Relaxed surfaces of Ba9As2Se6 (Cmcm)

Miller indices refer to the conventional cell with roughly a = 4.7 Å, b = 15.6 Å, c = 35.3 Å. A slab's termination, or an adsorbate's site, needn't be the most stable one. Unless it was free, the lattice is the bulk crystal's, which may come from another functional.

A (001) slab (4 As, 18 Ba and 12 Se atoms), relaxed in r2SCAN with the first 24 atoms held:
34
Lattice="4.6814 0 0 2.3407 7.8284 0 0 0 49.2836" pbc="T T F"
Se 4.681 4.272 12.761
Ba 2.341 2.124 13.746
Se 0 0 14.741
Ba 4.681 5.704 15.736
Se 2.341 3.557 16.72
Ba 4.681 1.439 17.782
Se 4.681 7.092 18.77
Ba 2.341 4.863 19.691
As 4.681 2.872 20.895
Ba 2.341 0.754 21.582
Ba 4.681 4.535 23.622
Se 2.341 6.818 23.622
Ba 2.341 0.754 25.662
As 4.681 2.872 26.349
Ba 2.341 4.863 27.552
Se 4.681 7.092 28.473
Ba 4.681 1.439 29.462
Se 2.341 3.557 30.523
Ba 4.681 5.704 31.507
Se 0 0 32.503
Ba 2.341 2.124 33.498
Se 4.681 4.272 34.482
Ba 2.341 6.39 35.544
Se 2.341 0.736 36.532
Ba 4.681 6.833 7.925
As 2.341 4.994 8.675
Ba 4.681 2.979 9.808
Se 2.341 0.733 10.639
Ba 2.341 6.404 11.702
Ba 4.681 2.927 37.496
As 2.341 4.984 38.718
Ba 4.681 7.138 39.363
Se 4.681 1.381 40.689
Ba 2.341 3.314 41.243

A (001) slab (8 As, 36 Ba and 24 Se atoms), relaxed in r2SCAN:
68
Lattice="4.6814 0 0 0 15.6569 0 0 0 51.3238" pbc="T T F"
Ba 0 4.65 7.991
Se 2.341 6.485 8.638
Ba 0 8.797 9.839
Ba 2.341 0.717 10.029
As 0 2.72 10.413
As 2.341 10.752 10.798
Ba 2.341 4.985 11.743
Ba 0 12.631 11.898
Se 0 7.056 12.694
Se 2.341 14.993 12.78
Ba 2.341 9.265 13.7
Ba 0 1.448 13.799
Se 2.341 3.572 14.73
Se 0 11.379 14.867
Ba 0 5.733 15.752
Ba 2.341 13.505 15.805
Se 0 0.012 16.771
Se 2.341 7.817 16.79
Ba 2.341 2.143 17.766
Ba 0 9.94 17.788
Se 0 4.276 18.735
Se 2.341 12.102 18.779
Ba 2.341 6.394 19.817
Ba 0 14.217 19.824
Se 2.341 0.742 20.793
Se 0 8.561 20.827
Ba 0 2.972 21.716
Ba 2.341 10.794 21.744
As 2.341 4.949 22.928
As 0 12.794 22.939
Ba 0 7.064 23.629
Ba 2.341 14.914 23.614
Se 0 1.013 25.664
Ba 2.341 3.295 25.66
Se 2.341 8.841 25.66
Ba 0 11.124 25.664
Ba 0 7.085 27.71
Ba 2.341 14.893 27.695
As 2.341 4.966 28.384
As 0 12.777 28.396
Ba 0 2.966 29.58
Ba 2.341 10.8 29.608
Se 2.341 0.732 30.496
Se 0 8.571 30.531
Ba 2.341 6.389 31.5
Ba 0 14.223 31.506
Se 0 4.274 32.545
Se 2.341 12.105 32.589
Ba 2.341 2.112 33.536
Ba 0 9.971 33.557
Se 0 15.646 34.534
Se 2.341 7.841 34.553
Ba 0 5.677 35.519
Ba 2.341 13.562 35.572
Se 2.341 3.55 36.456
Se 0 11.401 36.593
Ba 2.341 9.276 37.524
Ba 0 1.436 37.624
Se 0 7.164 38.544
Se 2.341 14.884 38.63
Ba 2.341 4.803 39.426
Ba 0 12.813 39.581
As 0 2.923 40.525
As 2.341 10.549 40.91
Ba 0 8.545 41.295
Ba 2.341 0.968 41.485
Se 0 14.314 42.686
Ba 2.341 12.478 43.333

A (130) slab (12 As, 54 Ba and 36 Se atoms), relaxed in r2SCAN with the first 50 atoms held:
102
Lattice="10.5164 0 0 0 35.5238 0 0 0 28.8258" pbc="T T F"
Ba 9.531 6.841 12.167
Ba 9.531 10.921 12.167
Se 9.544 21.791 12.179
Se 9.544 31.495 12.179
Ba 6.322 22.712 12.433
Ba 6.322 30.573 12.433
As 6.391 6.154 12.495
As 6.391 11.608 12.495
As 3.277 23.916 12.846
As 3.277 29.37 12.846
Ba 3.346 4.95 12.908
Ba 3.346 12.812 12.908
Se 0.124 4.029 13.162
Se 0.124 13.733 13.162
Ba 0.137 24.603 13.174
Ba 0.137 28.683 13.174
Ba 7.458 3.041 13.452
Ba 7.458 14.721 13.452
Se 7.777 26.643 13.738
Se 4.318 1.979 13.78
Se 4.318 15.782 13.78
Ba 4.514 26.643 13.956
Ba 1.157 0.995 14.089
Ba 1.157 16.767 14.089
Se 8.529 0 14.413
Se 8.529 17.762 14.413
Ba 5.385 18.757 14.737
Ba 5.385 34.529 14.737
Ba 2.027 8.881 14.87
Se 2.223 19.741 15.045
Se 2.223 33.544 15.045
Se 9.281 8.881 15.087
Ba 9.6 20.803 15.374
Ba 9.6 32.483 15.374
Ba 6.405 6.841 15.652
Ba 6.405 10.921 15.652
Se 6.418 21.791 15.664
Se 6.418 31.495 15.664
Ba 3.196 22.712 15.918
Ba 3.196 30.573 15.918
As 3.265 6.154 15.98
As 3.265 11.608 15.98
As 0.151 23.916 16.331
As 0.151 29.37 16.331
Ba 0.22 4.95 16.393
Ba 0.22 12.812 16.393
Se 7.514 4.029 16.647
Se 7.514 13.733 16.647
Ba 7.527 24.603 16.659
Ba 7.527 28.683 16.659
Ba 8.135 8.881 7.964
Se 4.829 8.881 8.366
Ba 2.128 6.827 8.892
Ba 2.128 10.935 8.892
As 9.518 6.201 8.995
As 9.518 11.561 8.995
Ba 6.488 4.945 9.514
Ba 6.488 12.817 9.514
Se 3.25 4.026 9.701
Se 3.25 13.736 9.701
Ba 0.065 3.039 10.016
Ba 0.065 14.723 10.016
Se 7.456 1.975 10.332
Se 7.456 15.787 10.332
Ba 4.295 0.989 10.689
Ba 4.295 16.772 10.689
Se 1.157 0.015 10.956
Se 1.157 17.747 10.956
Ba 8.544 18.747 11.318
Ba 8.544 34.539 11.318
Ba 5.11 8.881 11.527
Se 1.843 8.881 11.564
Se 5.38 19.759 11.578
Se 5.38 33.527 11.578
Ba 2.237 20.843 11.923
Ba 2.237 32.442 11.923
Ba 4.305 3.082 16.903
Ba 4.305 14.68 16.903
Se 1.162 1.997 17.248
Se 1.162 15.765 17.248
Ba 1.432 26.643 17.299
Se 4.699 26.643 17.262
Ba 8.514 0.985 17.508
Ba 8.514 16.777 17.508
Se 5.385 17.777 17.87
Se 5.385 35.509 17.87
Ba 2.247 18.751 18.137
Ba 2.247 34.534 18.137
Se 9.602 19.736 18.494
Se 9.602 33.549 18.494
Ba 6.477 20.801 18.809
Ba 6.477 32.485 18.809
Se 3.292 21.788 19.125
Se 3.292 31.498 19.125
Ba 0.053 22.707 19.312
Ba 0.053 30.579 19.312
As 7.54 23.963 19.831
As 7.54 29.322 19.831
Ba 4.414 24.589 19.934
Ba 4.414 28.697 19.934
Se 1.712 26.643 20.459
Ba 8.923 26.643 20.862

A (110) slab (12 As, 54 Ba and 36 Se atoms), relaxed in r2SCAN with the first 44 atoms held:
102
Lattice="8.1709 0 0 0 35.5238 0 0 0 30.2654" pbc="T T F"
Ba 1.144 8.881 12.385
Se 1.396 19.741 12.461
Se 1.396 33.544 12.461
Ba 2.648 22.712 12.835
Ba 2.648 30.573 12.835
As 2.737 6.154 12.861
As 2.737 11.608 12.861
Ba 4.11 3.041 13.272
Ba 4.11 14.721 13.272
Se 4.521 26.643 13.395
Se 5.489 0 13.684
Se 5.489 17.762 13.684
Se 6.457 8.881 13.974
Ba 6.867 20.803 14.096
Ba 6.867 32.483 14.096
Ba 0.159 4.95 14.534
Ba 0.159 12.812 14.534
As 0.07 23.916 14.507
As 0.07 29.37 14.507
Se 1.41 1.979 14.908
Se 1.41 15.782 14.908
Ba 1.663 26.643 14.983
Ba 2.783 18.757 15.318
Ba 2.783 34.529 15.318
Ba 4.096 6.841 15.711
Ba 4.096 10.921 15.711
Se 4.113 21.791 15.716
Se 4.113 31.495 15.716
Se 5.523 4.029 16.138
Se 5.523 13.733 16.138
Ba 5.541 24.603 16.143
Ba 5.541 28.683 16.143
Ba 6.854 0.995 16.536
Ba 6.854 16.767 16.536
Ba 7.974 8.881 16.87
Se 0.055 19.741 16.946
Se 0.055 33.544 16.946
As 1.396 6.154 17.347
As 1.396 11.608 17.347
Ba 1.306 22.712 17.32
Ba 1.306 30.573 17.32
Ba 2.769 3.041 17.757
Ba 2.769 14.721 17.757
Se 3.18 26.643 17.88
Ba 2.67 8.881 7.822
As 4.036 6.039 8.492
As 4.036 11.723 8.492
Ba 5.284 3.021 8.869
Ba 5.284 14.741 8.869
Se 6.711 17.817 9.281
Se 6.711 35.469 9.281
Se 8.064 8.881 9.616
Ba 8.022 20.861 9.746
Ba 8.022 32.425 9.746
Ba 1.513 5.086 10.072
Ba 1.513 12.676 10.072
Ba 2.486 26.643 10.054
As 1.121 23.875 10.246
As 1.121 29.411 10.246
Se 2.787 2.048 10.496
Se 2.787 15.714 10.496
Ba 4.162 18.674 10.885
Ba 4.162 34.612 10.885
Ba 5.531 6.873 11.086
Ba 5.531 10.889 11.086
Se 5.425 21.657 11.364
Se 5.425 31.629 11.364
Se 6.866 4.014 11.615
Se 6.866 13.748 11.615
Ba 6.713 24.507 11.781
Ba 6.713 28.779 11.781
Ba 0.041 1.005 11.885
Ba 0.041 16.756 11.885
Se 4.15 0.026 18.296
Se 4.15 17.736 18.296
Se 5.082 8.881 18.448
Ba 5.48 20.759 18.648
Ba 5.48 32.526 18.648
Ba 6.987 4.845 18.86
Ba 6.987 12.917 18.86
As 6.853 23.864 19.208
As 6.853 29.422 19.208
Se 0.061 1.974 19.368
Se 0.061 15.788 19.368
Ba 0.262 26.643 19.535
Ba 1.354 18.756 19.687
Ba 1.354 34.529 19.687
Ba 3.1 6.765 19.913
Ba 3.1 10.997 19.913
Se 2.665 21.761 20.201
Se 2.665 31.525 20.201
Ba 3.978 24.601 20.402
Ba 3.978 28.685 20.402
Se 4.389 4.029 20.503
Se 4.389 13.733 20.503
Ba 5.671 1.064 20.898
Ba 5.671 16.697 20.898
Se 6.962 19.639 21.373
Se 6.962 33.647 21.373
Ba 0.025 22.481 21.689
Ba 0.025 30.804 21.689
Se 2.164 26.643 22.024
